Relaxed structures from a DFT study of the gas-phase oxidative addition Ir(MeCp) + Si2H6 → Ir(MeCp)(SiH3)2

They can include metastable forms and fragments. Learned potentials proposed many of the starting structures.

A free molecule (6 C, 13 H, 1 Ir and 2 Si atoms, singlet), relaxed in ωB97X-D3(BJ):
22
pbc="F F F"
Ir 0.097 -0.388 0.836
C -0.269 1.182 -1.893
H 0.813 1.279 -2.055
H -0.614 0.272 -2.404
H -0.771 2.052 -2.348
C -0.578 1.112 -0.429
C -1.79 0.545 0.165
H -2.557 -0.008 -0.376
C -1.736 0.772 1.55
H -2.455 0.421 2.289
C -0.547 1.559 1.835
H -0.231 1.879 2.828
C 0.121 1.833 0.631
H 1.035 2.411 0.506
Si -0.284 -2.448 -0.23
H 0.597 -3.57 0.218
H -1.689 -2.935 -0.028
H -0.116 -2.353 -1.711
Si 2.317 -0.828 0.228
H 2.56 -1.815 -0.866
H 3.065 0.405 -0.176
H 3.029 -1.377 1.43
